Relaxed structures: amorphous La53Al29Sr18 oxide

A learned potential made each cell by melting and quenching, and DFT then relaxed it at 0 K.

A cell of the glass, with its volume free (Al12La22O58Sr7), relaxed in r2SCAN+rVV10:
99
Lattice="11.5882 0 0 0 11.5882 0 0 0 11.5882" pbc="T T T"
Sr 6.923 3.464 0.11
Sr 4.653 9.993 0.223
O 6.246 0.797 0.321
O 2.746 5.412 0.344
La 1.674 7.627 0.308
O 0.041 11.363 0.298
O 7.466 8.185 0.387
Al 7.954 0.425 0.498
O 1.021 2.857 0.589
O 11.474 5.943 0.569
Al 7.306 6.481 0.847
O 8.589 5.248 0.953
O 8.811 1.846 1.141
O 3.56 0.492 1.44
O 8.315 10.749 1.647
O 3.611 8.315 1.662
Sr 4.515 5.998 2.026
O 5.622 3.357 2.21
La 0.958 4.538 2.302
Sr 1.406 11.515 2.332
O 6.93 6.531 2.577
La 5.492 0.853 2.689
La 7.513 8.801 2.868
O 5.471 10.086 2.975
Sr 8.098 4.317 3.216
Al 4.095 9.007 3.197
La 9.334 0.617 3.394
O 3.264 4.236 3.482
O 10.678 4.214 3.728
O 1.07 6.505 3.688
Al 4.934 3.605 3.8
O 7.399 1.756 3.859
O 1.29 1.887 3.929
O 9.626 7.998 3.951
O 2.721 9.75 4.014
O 11.188 10.637 3.993
O 4.692 7.653 4.206
O 4.251 2.101 4.524
Al 2.624 2.858 4.47
O 8.377 10.354 4.485
Al 9.969 9.563 4.675
O 6.071 4.409 4.831
La 10.743 6.236 4.957
La 2.551 7.545 5.338
O 9.645 1.198 5.738
La 1.568 10.926 5.701
La 11.167 2.829 5.79
O 2.087 3.639 5.943
La 7.414 2.419 6.057
O 9.046 4.109 6.12
La 5.877 6.435 6.081
Sr 6.035 10.203 6.231
O 10.221 9.378 6.409
O 1.093 6.319 6.61
O 7.354 8.121 6.645
O 3.682 11.287 6.798
O 1.078 1.225 6.952
O 1.689 9.063 6.995
O 4.275 7.646 7.107
O 7.349 0.357 7.233
Al 1.606 4.765 7.216
O 9.877 6.803 7.233
Al 8.999 8.305 7.174
O 5.555 2.66 7.532
La 3.384 1.961 7.685
La 9.477 11.383 7.796
O 0.052 4.221 7.868
O 2.82 4.438 8.419
La 9.314 4.715 8.441
O 6.205 5.505 8.363
La 0.174 7.919 8.394
Al 0.565 1.111 8.604
La 3.563 9.624 8.614
O 8.952 9.127 8.738
O 10.502 1.654 8.756
Al 6.059 3.782 8.779
O 5.938 9.989 8.8
O 0.455 10.981 9
O 7.625 3.14 9.227
La 6.351 0.661 9.325
La 6.85 7.878 9.479
O 4.066 0.526 9.636
O 1.645 2.029 9.6
O 1.699 6.764 9.693
La 4.086 5.867 9.903
O 4.96 3.396 10.126
O 9.185 6.548 10.145
O 4.627 8.071 10.18
La 1.06 4.423 10.265
O 8.583 0.088 10.474
O 10.321 4.094 10.561
Al 0.79 10.392 10.63
O 0.007 8.803 10.659
O 2.432 9.878 10.877
La 10.584 1.8 11.177
Sr 9.414 9.406 11.205
La 3.328 1.963 11.334
Al 9.903 5.589 11.436
O 5.999 5.805 11.509

A cell of the glass, with its volume free (Al12La22O59Sr8), relaxed in r2SCAN+rVV10:
101
Lattice="11.7722 0 0 0 11.7722 0 0 0 11.7722" pbc="T T T"
La 1.274 10.555 0.084
O 7.174 9.714 0.359
O 7.952 1.55 0.523
Sr 8.922 5.937 0.542
Al 6.536 2.547 0.755
Sr 9.233 11.172 0.844
O 0.604 3.772 0.93
Al 0.485 2.056 1.04
Al 2.029 4.751 1.02
O 10.612 1.577 1.067
La 4.673 9.879 1.086
O 6.86 4.21 1.203
O 2.53 8.76 1.252
O 1.228 6.273 1.444
O 3.094 11.563 1.538
O 5.377 1.612 1.679
O 11.592 10.699 1.924
O 9.462 7.797 2.126
La 11.663 8.255 2.221
O 9.353 4.324 2.344
O 1.614 1.819 2.4
O 3.102 4.297 2.377
O 6.177 6.864 2.432
Sr 3.666 6.776 2.655
Al 2.638 0.5 3.039
La 9.343 2.019 2.991
La 7.52 8.75 3.051
O 8.339 11.523 3.139
La 11.375 4.92 3.233
Al 2.528 3.026 3.443
La 7.318 4.921 3.419
O 5.448 10.07 3.351
Al 0.082 11.093 3.627
La 6.108 0.608 3.695
O 1.806 11.09 3.963
O 3.513 1.649 4.101
O 7.273 2.691 4.105
O 0.321 6.846 4.144
O 11.113 0.75 4.32
O 11.193 9.687 4.449
O 1.314 3.756 4.454
O 9.216 5.926 4.741
O 10.118 3.268 4.926
O 3.684 7.023 4.946
O 8.39 9.059 5.259
La 2.729 9.326 5.285
La 9.391 11.192 5.419
O 7.149 0.017 5.78
La 10.423 7.773 5.766
Al 9.663 4.68 5.872
La 1.824 5.741 6.078
La 0.104 2.41 6.205
Al 4.714 7.096 6.428
O 11.298 5.039 6.469
O 1.169 8.108 6.507
O 6.443 7.046 6.593
Sr 7.627 2.226 6.814
O 4.47 8.829 6.792
La 6.63 9.715 6.855
O 2.436 10.826 7.029
O 2.028 3.47 7.133
O 9.927 1.113 7.2
O 8.629 4.415 7.218
La 3.758 1.135 7.33
O 3.804 5.977 7.402
O 10.254 10.182 7.714
O 5.207 2.79 7.988
O 5.373 11.529 7.999
O 9.839 7.186 8.123
La 0.823 9.668 8.137
La 7.596 6.143 8.4
Al 10.316 0.014 8.52
La 11.097 5.189 8.843
La 3.296 4.376 8.931
O 0.286 0.156 8.961
Sr 4.256 9.7 9.136
O 1.437 6.015 9.157
O 6.967 9.356 9.246
O 7.678 2.3 9.252
O 11.598 2.847 9.341
O 2.725 1.858 9.376
Al 6.187 3.181 9.4
O 5.935 4.906 9.504
Al 1.004 1.607 9.678
Sr 9.526 8.896 9.798
O 2.105 9.387 10.014
O 9.434 11.648 10.046
Sr 6.823 0.08 10.082
O 9.487 4.744 10.381
La 9.518 2.482 10.704
O 7.669 7.16 10.713
Al 6.685 8.588 10.839
O 5.611 2.613 10.967
La 1.898 7.299 11.047
O 4.558 11.307 11.004
O 4.978 8.158 11.088
O 1.185 1.225 11.427
O 3.111 5.098 11.449
O 11.562 8.616 11.44
La 3.71 1.486 11.72
Sr 5.536 5.741 11.69

A cell of the glass, with its volume free (Al12La22O58Sr7), relaxed in r2SCAN+rVV10:
99
Lattice="11.5934 0 0 0 11.5934 0 0 0 11.5934" pbc="T T T"
O 1.079 0.382 0.203
La 7.179 2.49 0.345
La 1.301 2.768 0.412
O 0.242 7.197 0.393
La 4.122 0.372 0.506
O 2.827 9.099 0.739
O 11.09 9.908 0.81
Al 9.45 4.49 1.052
O 5.921 4.591 1.106
La 2.292 6.4 1.126
O 11.188 4.408 1.247
Al 4.551 8.841 1.198
O 8.011 8.924 1.353
O 8.75 6.044 1.512
La 10.066 8.022 1.762
O 5.788 1.657 1.938
O 8.824 3.104 1.957
O 2.457 4.06 2.143
O 4.587 7.364 2.143
O 5.053 10.298 2.087
Sr 1.349 10.454 2.381
La 4.601 3.449 2.615
Sr 7.45 11.1 2.646
La 6.75 6.47 2.78
O 0.516 1.787 2.893
O 3.241 0.772 3.059
O 1.499 6.544 3.372
La 0.523 4.177 3.486
Al 4.384 11.03 3.553
Al 8.615 3.032 3.665
O 9.688 10.557 3.847
Al 1.841 1.375 3.968
O 7.651 4.431 4.067
O 10.44 7.192 4.117
O 3.349 9.813 4.216
O 8.05 1.495 4.316
O 5.019 5.318 4.309
Sr 3.604 7.44 4.434
O 5.748 11.531 4.451
O 10.112 3.283 4.59
Al 0.473 6.979 4.731
La 10.537 0.819 4.818
O 7.496 7.301 4.765
O 1.136 11.553 4.76
O 1.88 2.774 5.041
O 5.644 2.773 5.139
Al 6.262 4.424 5.13
Al 6.547 1.235 5.251
La 9.282 8.867 5.351
O 1.31 8.209 5.627
La 9.31 5.37 5.81
O 0.252 5.544 5.778
La 2.455 10.319 6.309
O 7.446 9.617 6.383
La 3.684 3.101 6.578
O 6.878 5.119 6.566
O 6.747 0.81 6.932
O 4.078 8.032 6.926
La 6.409 7.525 6.985
Sr 0.338 3.402 7.195
O 11.018 0.699 7.275
O 3.26 1.026 7.354
O 8.888 7.034 7.369
O 10.375 9.314 7.476
Al 7.341 10.868 7.547
La 1.823 7.017 7.67
O 9.567 3.92 7.753
O 2.435 4.659 7.883
Al 10.431 10.883 8.183
O 5.072 3.419 8.404
O 1.958 9.512 8.428
Al 9.86 7.937 8.522
O 8.746 11.28 8.553
La 7.335 4.443 8.707
O 6.245 10.237 8.765
La 5.328 1.092 9.002
O 11.427 7.24 8.96
O 5.993 6.345 9.18
Sr 1.719 0.624 9.266
La 9.647 1.96 9.343
La 4.28 8.966 9.423
O 7.353 2.332 9.576
O 0.207 2.725 9.721
La 3.81 4.787 9.85
O 11.186 10.947 9.776
O 2.801 7.146 9.897
O 8.911 8.256 9.967
O 3.745 11.152 10.003
Sr 11.267 5.28 10.352
La 0.951 8.872 10.56
La 7.774 10.233 10.783
O 8.938 4.291 10.943
O 3.6 2.385 11.004
O 1.921 4.818 11.104
O 6.279 0.359 11.192
Sr 7.243 6.895 11.181
O 5.585 8.735 11.362
O 9.415 0.624 11.488
Al 10.989 11.415 11.516

A cell of the glass, with its volume free (Al12La22O59Sr8), relaxed in r2SCAN+rVV10:
101
Lattice="11.6254 0 0 0 11.6254 0 0 0 11.6254" pbc="T T T"
Sr 5.169 5.975 0.129
La 0.571 8.929 0.074
La 4.26 9.379 0.088
O 3.515 4.227 0.275
O 2.179 10.572 0.273
O 10.822 10.915 0.331
O 2.807 7.276 0.467
O 1.806 1.893 0.553
O 7.988 1.034 0.678
O 7.714 9.97 0.755
La 0.19 3.674 0.931
Al 6.729 11.465 0.924
O 8.278 6.946 1.209
O 5.422 2.497 1.636
Al 7.468 8.457 1.63
Sr 7.597 4.466 1.678
O 5.697 8.279 1.873
Al 2.114 6.765 2.014
La 9.542 0.098 2.076
O 10.035 4.56 2.221
O 0.64 7.746 2.21
La 1.486 0.41 2.348
O 11.018 1.807 2.294
O 1.642 5.125 2.45
O 5.485 5.546 2.615
La 3.69 3.775 2.703
O 6.363 11.612 2.681
Al 6.239 1.716 2.993
La 10.159 6.685 3.02
Al 5.013 7.188 3.063
O 8.276 8.746 3.248
O 3.271 7.387 3.254
O 7.617 2.757 3.398
O 11.569 10.551 3.397
O 2.01 2.33 3.716
O 2.902 10.818 3.877
O 5.071 2.095 4.273
La 10.032 3.037 4.254
O 8.074 6.108 4.326
La 1.627 8.911 4.333
Al 7.493 7.755 4.499
O 5.73 7.811 4.573
O 9.28 0.683 4.831
La 6.434 4.33 4.917
O 4.026 4.653 4.924
La 4.903 10.357 4.927
O 11.14 8.046 5.02
La 9.959 10.09 5.02
O 10.867 5.393 5.111
La 1.624 4.207 5.182
Sr 1.635 0.835 5.76
O 8.293 8.367 5.913
Al 4.604 2.055 5.969
O 8.601 3.621 5.984
O 1.683 6.511 6.022
O 0.106 2.822 6.145
Sr 4.026 6.674 6.135
Al 11.601 6.709 6.05
O 3.288 9.092 6.16
O 4.433 0.363 6.415
O 0.236 10.638 6.524
O 3.073 2.658 6.663
O 6.055 2.696 6.718
La 8.752 5.86 6.818
La 8.295 1.478 6.888
O 6.405 5.772 6.944
O 6.372 9.996 7.217
Al 7.962 9.277 7.352
O 9.216 10.503 7.458
O 10.924 6.663 7.683
Al 10.821 11.155 7.86
La 2.046 9.665 8.174
O 10.439 1.192 8.303
Al 2.817 2.221 8.359
La 11.076 3.609 8.519
O 2.311 0.522 8.564
O 8.001 8.111 8.649
La 5.276 0.004 8.676
La 6.033 4.133 8.682
O 8.72 4.426 8.706
La 5.607 7.88 8.651
O 7.298 1.006 8.916
O 4.411 2.313 9.147
O 4.518 5.856 9.09
O 1.667 3.214 9.187
O 4.097 9.607 9.345
O 11.542 10.405 9.263
Al 11.415 7.023 9.36
O 1.36 7.822 9.458
O 11.513 5.433 10.136
Sr 2.373 5.507 10.129
Sr 9.088 9.989 10.28
La 0.559 0.759 10.444
O 10.39 7.971 10.445
Sr 8.413 2.419 10.486
Sr 8.546 6.387 10.476
O 6.015 7.963 10.749
O 10.798 2.623 10.76
O 6.897 4.421 10.932
O 5.371 11.499 11.425
La 4.039 2.088 11.454

A cell of the glass, with its volume free (Al12La22O58Sr7), relaxed in r2SCAN+rVV10:
99
Lattice="11.6625 0 0 0 11.6625 0 0 0 11.6625" pbc="T T T"
O 1.708 3.628 0.014
Al 11.625 3.823 0.134
O 11.425 9.854 0.11
La 9.634 6.258 0.24
O 7.329 6.788 0.174
La 4.767 10.195 0.158
O 10.569 2.56 0.739
Al 3.888 7.159 0.794
O 2.461 9.899 0.885
O 4.235 5.42 0.971
O 2.156 7.087 0.972
O 6.913 9.925 1.149
Sr 3.362 2.15 1.33
O 11.377 5.167 1.265
Sr 11.457 0.433 1.379
O 5.817 2.649 1.413
La 6.46 4.823 1.491
O 4.614 0.111 1.807
O 9.672 7.883 1.977
O 4.802 7.973 2.066
La 0.674 8.577 2.06
O 8.655 4.938 2.177
La 1.775 5.284 2.298
O 9.22 0.393 2.42
La 6.758 0.541 2.648
La 7.271 8.27 2.562
La 9.761 2.745 3.026
O 1.524 1.307 3.202
Sr 2.968 10.909 3.219
O 0.239 10.461 3.391
O 3.143 3.506 3.503
O 0.499 6.804 3.561
Al 4.097 7.762 3.691
O 0.193 3.817 3.838
La 10.01 6.201 3.812
O 2.65 8.691 3.818
O 7.447 10.195 3.825
O 7.634 2.358 4.016
Al 1.599 2.802 4.08
O 5.987 4.721 4.063
O 3.56 6.143 4.156
La 9.722 10.467 4.235
Al 4.255 4.548 4.39
O 5.52 8.038 4.701
Al 7.348 3.891 4.854
O 9.048 8.098 4.919
O 9.049 4.382 4.96
O 10.342 1.193 5.19
O 5.9 0.424 5.27
La 0.829 0.149 5.474
Sr 1.339 7.659 5.607
O 3.076 11.278 5.712
O 1.619 2.605 5.83
La 6.654 9.658 5.961
O 4.03 4.311 6.13
Al 4.519 0.42 6.323
La 8.034 1.319 6.338
Sr 10.885 3.572 6.338
O 6.97 3.516 6.534
O 11.604 9.682 6.499
O 8.747 10.656 6.594
La 5.003 6.549 6.653
O 11.112 6.278 6.848
Al 2.907 3.183 6.87
La 9.632 8.097 7.13
O 3.21 7.818 7.237
O 3.982 1.821 7.313
O 5.038 10.728 7.426
O 7.028 7.757 7.483
La 2.751 9.964 7.94
O 1.237 0.336 7.958
O 9.687 2.026 7.976
La 10.625 11.437 8.24
La 5.783 3.303 8.42
O 2.299 3.821 8.402
O 6.647 1.067 8.478
O 5.268 5.623 8.816
Sr 0.48 5.644 8.917
Al 5.693 11.323 8.979
O 9.843 9.403 9.325
La 2.448 1.597 9.573
O 1.177 9.597 9.702
O 4.041 11.333 9.748
La 6.376 7.495 9.815
O 6.495 10.005 9.865
Al 11.266 8.913 10.243
La 9.168 2.48 10.252
O 10.758 4.29 10.31
O 11.152 7.213 10.343
O 10.008 0.399 10.385
Sr 3.482 4.931 10.427
O 4.505 2.527 10.575
O 7.048 3.577 10.66
O 4.393 7.828 10.921
La 8.454 10.613 11.213
O 1.558 0.505 11.329
Al 1.439 10.435 11.255
O 7.112 0.837 11.435
Al 6.094 2.256 11.384

A cell of the glass, with its volume free (Al12La22O59Sr8), relaxed in r2SCAN+rVV10:
101
Lattice="11.6623 0 0 0 11.6623 0 0 0 11.6623" pbc="T T T"
La 2.871 10.918 0.026
O 9.179 4.686 0.101
O 6.48 3.298 0.259
O 6.463 6.176 0.268
O 10.984 2.562 0.401
O 1.466 1.151 0.458
O 7.692 8.707 0.51
O 0.384 5.559 0.566
O 2.342 7.611 0.596
La 5.186 8.003 0.621
O 3.391 3.567 0.708
O 9.308 0.33 0.845
Sr 11.535 8.01 0.858
Al 2.312 2.375 1.405
O 4.247 9.934 1.693
O 0.975 10.149 1.701
La 2.488 5.498 1.794
Sr 5.307 2.074 1.905
La 7.185 4.838 1.873
La 10.675 4.392 2.018
La 11.504 0.434 2.085
Al 8.183 8.168 2.133
Al 8.425 0.892 2.231
O 8.44 2.668 2.232
O 9.114 6.648 2.175
O 6.819 0.313 2.465
O 3.168 1.292 2.532
O 1.239 3.308 2.477
O 3.924 7.156 2.736
O 9.334 9.311 2.834
O 6.616 8.044 2.944
La 2.522 8.98 2.992
O 0.714 6.097 3.375
La 5.806 10.288 3.444
O 5.511 4.172 3.488
O 9.437 0.402 3.613
Al 2.754 0.75 4.133
O 0.985 0.763 4.196
Al 9.13 10.428 4.2
O 10.531 3.863 4.432
Sr 10.386 7.562 4.412
Sr 5.363 6.5 4.506
O 3.528 10.846 4.463
Sr 8.359 2.479 4.766
La 1.09 3.393 4.843
O 1.303 8.311 4.84
Al 1.429 6.557 4.941
O 7.554 10.237 4.955
O 2.823 5.459 5.219
O 10.192 9.794 5.432
O 3.149 1.893 5.473
La 5.053 3.485 5.734
Sr 0.741 10.563 5.824
O 7.346 4.521 5.851
O 6.285 1.622 5.969
O 0.355 6.114 6.273
La 10.03 4.841 6.547
O 9.088 7.04 6.458
Sr 4.683 11.504 6.611
O 9.322 2.379 6.961
O 5.234 6.463 7.041
La 8.346 9.276 7.039
O 0.335 3.293 7.177
O 0.041 0.629 7.61
O 3.036 8.388 7.579
La 2.964 5.981 7.668
O 6.394 10.306 7.674
Al 10.815 2.112 7.81
La 7.179 5.536 7.845
O 3.812 3.798 7.948
O 2.699 11.192 7.944
La 7.432 1.3 8.029
La 2.364 1.846 8.038
O 0.392 9.676 8.107
Sr 11.092 7.539 8.339
Al 2.126 9.622 8.423
O 9.42 10.764 8.587
La 5.201 8.567 8.68
O 5.037 1.129 8.803
Al 11.159 11.056 8.754
O 9.848 5.475 8.91
O 7.397 7.703 8.894
O 6.988 3.409 9.055
O 10.444 2.268 9.532
O 1.349 6.471 9.519
O 1.389 2.593 9.913
O 4.074 6.946 10.11
O 2.263 9.207 10.114
Al 5.507 0.122 10.238
La 11.593 4.543 10.217
O 7.252 0.452 10.315
La 4.882 3.225 10.275
O 11.507 11.53 10.411
Al 2.442 7.482 10.502
O 5.062 10.093 10.514
O 10.175 8.33 10.613
Al 0.169 1.59 10.789
La 8.516 6.717 10.809
La 8.834 10.368 10.911
La 8.596 2.538 11.17
O 4.506 1.017 11.398
